Relaxed structures from a DFT study of interstitial B at the Σ9 (114)[1-10] symmetric tilt grain boundary in bcc Mo; one B atom per 0.21 nm² of boundary, pulled along its normal at 0 K with the lateral lattice held, 36-site bicrystal 4.5 Å across at its narrowest with boundaries 14 Å apart

They can include metastable forms, forms that only their symmetry keeps from distorting, and reference structures, such as a clean host or a free molecule. Many lattices were held, and may come from another functional. Learned potentials proposed many of the starting structures, and made any amorphous part.

A periodic cell (2 B and 36 Mo atoms), relaxed in RPBE with the lattice held, which leaves a tensile stress of 6.2 GPa along z:
38
Lattice="4.4933 0 0 -2.2466 4.7659 0 0 0 28.3488" pbc="T T T"
Mo 1.118 1.105 0.108
B 3.364 1.309 0.115
Mo 1.116 3.816 0.115
Mo -1.128 3.12 1.533
Mo 3.364 0.52 2.324
Mo 1.117 2.604 3.022
Mo -1.129 4.76 3.777
Mo 3.365 2.095 4.55
Mo 1.119 4.219 5.301
Mo 1.119 1.571 6.065
Mo -1.128 3.701 6.799
Mo 3.365 1.05 7.607
Mo 1.118 3.181 8.341
Mo 1.119 0.533 9.105
Mo -1.127 2.657 9.856
Mo 1.12 4.759 10.629
Mo 1.12 2.149 11.384
Mo -1.127 4.233 12.081
Mo 3.366 1.633 12.873
Mo 1.121 0.938 14.291
B -1.127 3.445 14.29
Mo 1.12 3.649 14.289
Mo 3.366 1.633 15.708
Mo -1.127 4.233 16.5
Mo 1.12 2.149 17.197
Mo 1.12 4.76 17.952
Mo -1.128 2.658 18.725
Mo 1.119 0.534 19.476
Mo 1.118 3.182 20.239
Mo 3.365 1.052 20.974
Mo -1.128 3.703 21.781
Mo 1.119 1.573 22.515
Mo 1.119 4.221 23.279
Mo 3.365 2.097 24.03
Mo -1.129 4.761 24.803
Mo 1.117 2.605 25.558
Mo 3.364 0.521 26.255
Mo -1.128 3.121 27.047

A periodic cell (2 B and 36 Mo atoms), relaxed in RPBE with the lattice held, which leaves a tensile stress of 15.6 GPa along z:
38
Lattice="4.4933 0 0 -2.2466 4.7659 0 0 0 29.1745" pbc="T T T"
Mo 1.12 1.08 0.106
B 3.366 1.278 0.116
Mo 1.119 3.783 0.116
Mo -1.125 3.079 1.576
Mo 3.368 0.487 2.385
Mo 1.121 2.581 3.118
Mo -1.125 4.732 3.9
Mo 3.369 2.073 4.685
Mo 1.123 4.206 5.456
Mo 1.124 1.561 6.244
Mo -1.123 3.697 6.996
Mo 3.37 1.05 7.824
Mo 1.123 3.187 8.576
Mo 1.124 0.541 9.365
Mo -1.122 2.675 10.135
Mo 3.372 0.016 10.921
Mo 1.126 2.168 11.703
Mo -1.121 4.262 12.435
Mo 3.372 1.67 13.245
Mo 1.127 0.967 14.704
B -1.121 3.472 14.705
Mo 1.126 3.67 14.71
Mo 3.371 1.67 16.164
Mo -1.123 4.263 16.973
Mo 1.124 2.17 17.704
Mo 3.37 0.018 18.487
Mo -1.124 2.677 19.272
Mo 1.122 0.543 20.043
Mo 1.121 3.189 20.831
Mo 3.368 1.053 21.583
Mo -1.125 3.7 22.411
Mo 1.122 1.564 23.164
Mo 1.121 4.209 23.952
Mo 3.367 2.075 24.723
Mo -1.126 4.734 25.508
Mo 1.12 2.582 26.291
Mo 3.367 0.488 27.021
Mo -1.126 3.081 27.831

A periodic cell (2 B and 36 Mo atoms), relaxed in RPBE with the lattice held, which leaves a tensile stress of 22.8 GPa along z:
38
Lattice="4.4933 0 0 -2.2466 4.7659 0 0 0 30.0002" pbc="T T T"
Mo 1.118 1.048 0.119
B 3.364 1.241 0.12
Mo 1.118 3.745 0.119
Mo -1.128 3.034 1.62
Mo 3.366 0.45 2.448
Mo 1.119 2.553 3.214
Mo -1.127 4.706 4.024
Mo 3.366 2.054 4.826
Mo 1.12 4.197 5.614
Mo 1.121 1.556 6.427
Mo -1.126 3.7 7.196
Mo 3.367 1.056 8.044
Mo 1.12 3.199 8.813
Mo 1.121 0.558 9.626
Mo -1.125 2.701 10.414
Mo 3.369 0.049 11.215
Mo 1.123 2.203 12.026
Mo -1.124 4.306 12.792
Mo 3.37 1.722 13.62
Mo 1.124 1.01 15.12
B -1.123 3.514 15.121
Mo 1.124 3.707 15.127
Mo 3.37 1.721 16.621
Mo -1.124 4.306 17.449
Mo 1.123 2.202 18.212
Mo 3.369 0.05 19.024
Mo -1.124 2.701 19.827
Mo 1.121 0.558 20.615
Mo 1.121 3.199 21.427
Mo 3.368 1.055 22.196
Mo -1.125 3.699 23.044
Mo 1.121 1.555 23.813
Mo 1.12 4.196 24.625
Mo 3.366 2.053 25.414
Mo -1.127 4.705 26.215
Mo 1.118 2.552 27.026
Mo 3.366 0.449 27.791
Mo -1.128 3.034 28.619

A periodic cell (2 B and 36 Mo atoms), relaxed in RPBE with the lattice held, which leaves a tensile stress of 28.2 GPa along z:
38
Lattice="4.4933 0 0 -2.2466 4.7659 0 0 0 30.8259" pbc="T T T"
Mo 1.118 1.009 0.119
B 3.364 1.2 0.12
Mo 1.118 3.701 0.12
Mo -1.129 2.982 1.66
Mo 3.365 0.405 2.507
Mo 1.118 2.517 3.309
Mo -1.128 4.676 4.145
Mo 3.365 2.032 4.968
Mo 1.119 4.185 5.77
Mo 1.119 1.548 6.609
Mo -1.127 3.701 7.394
Mo 3.365 1.059 8.261
Mo 1.119 3.212 9.046
Mo 1.119 0.575 9.885
Mo -1.127 2.728 10.686
Mo 3.366 0.084 11.51
Mo 1.12 2.243 12.346
Mo -1.127 4.355 13.149
Mo 3.366 1.78 13.996
Mo 1.12 1.061 15.536
B -1.127 3.562 15.536
Mo 1.12 3.752 15.546
Mo 3.366 1.778 17.075
Mo -1.127 4.356 17.923
Mo 1.12 2.245 18.722
Mo 3.366 0.086 19.559
Mo -1.127 2.729 20.381
Mo 1.119 0.577 21.184
Mo 1.119 3.213 22.022
Mo 3.366 1.061 22.807
Mo -1.127 3.703 23.673
Mo 1.119 1.55 24.459
Mo 1.119 4.186 25.297
Mo 3.365 2.034 26.099
Mo -1.128 4.677 26.921
Mo 1.118 2.518 27.759
Mo 3.365 0.406 28.559
Mo -1.129 2.982 29.407

A periodic cell (2 B and 36 Mo atoms), relaxed in RPBE with the lattice held, which leaves a tensile stress of 32.1 GPa along z:
38
Lattice="4.4933 0 0 -2.2466 4.7659 0 0 0 31.6516" pbc="T T T"
Mo 1.117 0.953 0.126
B 3.364 1.14 0.124
Mo 1.117 3.64 0.125
Mo -1.13 2.916 1.698
Mo 3.364 0.348 2.568
Mo 1.116 2.468 3.4
Mo -1.129 4.637 4.26
Mo 3.364 2 5.11
Mo 1.118 4.164 5.925
Mo 1.118 1.535 6.789
Mo -1.129 3.699 7.593
Mo 3.364 1.061 8.481
Mo 1.117 3.226 9.285
Mo 1.117 0.596 10.15
Mo -1.128 2.76 10.963
Mo 3.364 0.123 11.814
Mo 1.118 2.292 12.674
Mo -1.129 4.411 13.506
Mo 3.365 1.844 14.376
Mo 1.117 1.118 15.949
B -1.129 3.618 15.949
Mo 1.118 3.806 15.948
Mo 3.364 1.843 17.523
Mo -1.129 4.409 18.392
Mo 1.119 2.291 19.226
Mo 3.364 0.12 20.084
Mo -1.128 2.758 20.935
Mo 1.117 0.593 21.748
Mo 1.117 3.224 22.616
Mo 3.364 1.059 23.418
Mo -1.128 3.697 24.308
Mo 1.118 1.532 25.111
Mo 1.118 4.163 25.978
Mo 3.364 1.998 26.79
Mo -1.129 4.636 27.642
Mo 1.117 2.466 28.5
Mo 3.364 0.348 29.333
Mo -1.13 2.915 30.202

A periodic cell (2 B and 36 Mo atoms), relaxed in RPBE with the lattice held, which leaves a tensile stress of 34.5 GPa along z:
38
Lattice="4.4933 0 0 -2.2466 4.7659 0 0 0 32.4772" pbc="T T T"
Mo 1.125 0.897 0.123
B 3.372 1.082 0.125
Mo 1.126 3.582 0.124
Mo -1.122 2.852 1.724
Mo 3.371 0.296 2.616
Mo 1.124 2.417 3.482
Mo -1.121 4.603 4.354
Mo 3.372 1.967 5.244
Mo 1.126 4.148 6.064
Mo 1.127 1.519 6.966
Mo -1.12 3.701 7.782
Mo 3.372 1.066 8.704
Mo 1.125 3.247 9.523
Mo 1.126 0.62 10.425
Mo -1.12 2.801 11.244
Mo 3.373 0.163 12.134
Mo 1.128 2.35 13.005
Mo -1.12 4.47 13.871
Mo 3.373 1.914 14.764
Mo 1.126 1.183 16.364
B -1.121 3.683 16.364
Mo 1.126 3.868 16.364
Mo 3.374 1.913 17.962
Mo -1.12 4.469 18.857
Mo 1.127 2.348 19.722
Mo 3.372 0.162 20.594
Mo -1.12 2.799 21.483
Mo 1.125 0.618 22.303
Mo 1.125 3.246 23.204
Mo 3.371 1.065 24.022
Mo -1.12 3.699 24.943
Mo 1.126 1.518 25.761
Mo 1.125 4.145 26.662
Mo 3.371 1.964 27.482
Mo -1.122 4.601 28.372
Mo 1.124 2.416 29.244
Mo 3.371 0.295 30.109
Mo -1.122 2.851 31.002

A periodic cell (2 B and 36 Mo atoms), relaxed in RPBE with the lattice held, which leaves a tensile stress of 36.0 GPa along z:
38
Lattice="4.4933 0 0 -2.2466 4.7659 0 0 0 33.303" pbc="T T T"
Mo 1.128 0.867 0.136
B 3.374 1.046 0.127
Mo 1.125 3.547 0.131
Mo -1.123 2.811 1.747
Mo 3.372 0.268 2.667
Mo 1.125 2.38 3.573
Mo -1.121 4.591 4.442
Mo 3.372 1.94 5.385
Mo 1.126 4.141 6.203
Mo 1.127 1.503 7.151
Mo -1.121 3.704 7.965
Mo 3.371 1.059 8.935
Mo 1.125 3.259 9.75
Mo 1.126 0.621 10.698
Mo -1.121 2.824 11.515
Mo 3.373 0.172 12.46
Mo 1.125 2.386 13.324
Mo -1.122 4.497 14.239
Mo 3.371 1.959 15.154
Mo 1.123 1.222 16.778
B -1.124 3.723 16.776
Mo 1.123 3.902 16.779
Mo 3.37 1.959 18.396
Mo -1.123 4.502 19.316
Mo 1.123 2.388 20.223
Mo 3.37 0.178 21.091
Mo -1.123 2.83 22.036
Mo 1.122 0.627 22.853
Mo 1.121 3.266 23.801
Mo 3.369 1.065 24.615
Mo -1.123 3.711 25.587
Mo 1.123 1.51 26.401
Mo 1.123 4.148 27.349
Mo 3.37 1.944 28.165
Mo -1.124 4.597 29.112
Mo 1.123 2.384 29.976
Mo 3.37 0.272 30.892
Mo -1.124 2.809 31.807

A periodic cell (2 B and 36 Mo atoms), relaxed in RPBE with the lattice held, which leaves a tensile stress of 36.4 GPa along z:
38
Lattice="4.4933 0 0 -2.2466 4.7659 0 0 0 33.7158" pbc="T T T"
Mo 1.128 0.866 0.105
B 3.374 1.039 0.113
Mo 1.127 3.542 0.112
Mo -1.122 2.8 1.745
Mo 3.372 0.273 2.674
Mo 1.125 2.374 3.619
Mo -1.122 4.607 4.469
Mo 3.372 1.935 5.455
Mo 1.124 4.154 6.263
Mo 1.125 1.501 7.244
Mo -1.122 3.719 8.041
Mo 3.371 1.056 9.054
Mo 1.123 3.273 9.854
Mo 1.123 0.619 10.834
Mo -1.123 2.842 11.639
Mo 3.371 0.163 12.636
Mo 1.124 2.403 13.474
Mo -1.123 4.495 14.442
Mo 3.37 1.978 15.356
Mo 1.123 1.226 17.014
B -1.125 3.73 17.002
Mo 1.122 3.904 17.043
Mo 3.371 1.959 18.616
Mo -1.123 4.5 19.559
Mo 1.124 2.391 20.477
Mo 3.372 0.169 21.343
Mo -1.123 2.831 22.318
Mo 1.124 0.616 23.128
Mo 1.123 3.265 24.103
Mo 3.371 1.052 24.907
Mo -1.123 3.711 25.909
Mo 1.125 1.497 26.712
Mo 1.125 4.148 27.689
Mo 3.371 1.932 28.498
Mo -1.122 4.6 29.479
Mo 1.125 2.372 30.335
Mo 3.372 0.27 31.271
Mo -1.122 2.802 32.202

A periodic cell (2 B and 36 Mo atoms), relaxed in RPBE with the lattice held, which leaves a tensile stress of 36.5 GPa along z:
38
Lattice="4.4933 0 0 -2.2466 4.7659 0 0 0 33.9222" pbc="T T T"
Mo 1.134 0.874 0.121
B 3.38 1.044 0.116
Mo 1.131 3.547 0.119
Mo -1.119 2.807 1.741
Mo 3.376 0.282 2.676
Mo 1.129 2.375 3.632
Mo -1.119 4.619 4.475
Mo 3.375 1.934 5.488
Mo 1.129 4.167 6.284
Mo 1.13 1.499 7.293
Mo -1.119 3.731 8.073
Mo 3.374 1.049 9.123
Mo 1.127 3.284 9.904
Mo 1.128 0.611 10.916
Mo -1.119 2.852 11.708
Mo 3.374 0.15 12.744
Mo 1.126 2.407 13.565
Mo -1.121 4.488 14.559
Mo 3.373 1.978 15.482
Mo 1.123 1.225 17.138
B -1.125 3.729 17.126
Mo 1.121 3.898 17.171
Mo 3.372 1.96 18.747
Mo -1.122 4.496 19.687
Mo 1.125 2.393 20.613
Mo 3.372 0.163 21.474
Mo -1.121 2.833 22.463
Mo 1.126 0.611 23.267
Mo 1.125 3.271 24.262
Mo 3.372 1.046 25.051
Mo -1.12 3.718 26.081
Mo 1.127 1.494 26.875
Mo 1.126 4.155 27.869
Mo 3.373 1.929 28.667
Mo -1.12 4.61 29.674
Mo 1.128 2.37 30.519
Mo 3.375 0.279 31.477
Mo -1.118 2.801 32.4
